Relaxed crystal structures

Ra2Pa2O7 (Fd-3m), relaxed in r2SCAN:
{"group": "Fd-3m", "origin": 2, "cell": {"a": 11.743}, "sites": [["Ra", "16c", 0, 0, 0], ["Pa", "16d", 0.5, 0.5, 0.5], ["O", "8a", 0.125, 0.125, 0.125], ["O", "48f", 0.437, 0.125, 0.125]]}

Ra2Pa2O7 (Imma), relaxed in r2SCAN:
{"group": "Imma", "cell": {"a": 8.337, "b": 11.538, "c": 8.433}, "sites": [["Ra", "4a", 0, 0, 0], ["Ra", "4c", 0.25, 0.25, 0.25], ["Pa", "4b", 0, 0, 0.5], ["Pa", "4d", 0.25, 0.25, 0.75], ["O", "4e", 0, 0.25, 0.8387], ["O", "8h", 0, 0.0926, 0.2877], ["O", "16j", 0.2019, 0.1193, 0.5701]]}

Ra2Pa2O7 (Cmcm), relaxed in r2SCAN:
{"group": "Cmcm", "cell": {"a": 4.418, "b": 30.132, "c": 6.275}, "sites": [["Ra", "4c", 0, 0.2861, 0.25], ["Ra", "4c", 0, 0.5547, 0.25], ["Pa", "4c", 0, 0.1575, 0.25], ["Pa", "4c", 0, 0.9465, 0.25], ["O", "4a", 0, 0, 0], ["O", "4c", 0, 0.4536, 0.25], ["O", "4c", 0, 0.649, 0.25], ["O", "8f", 0, 0.0973, 0.0126], ["O", "8f", 0, 0.206, 0.0205]]}
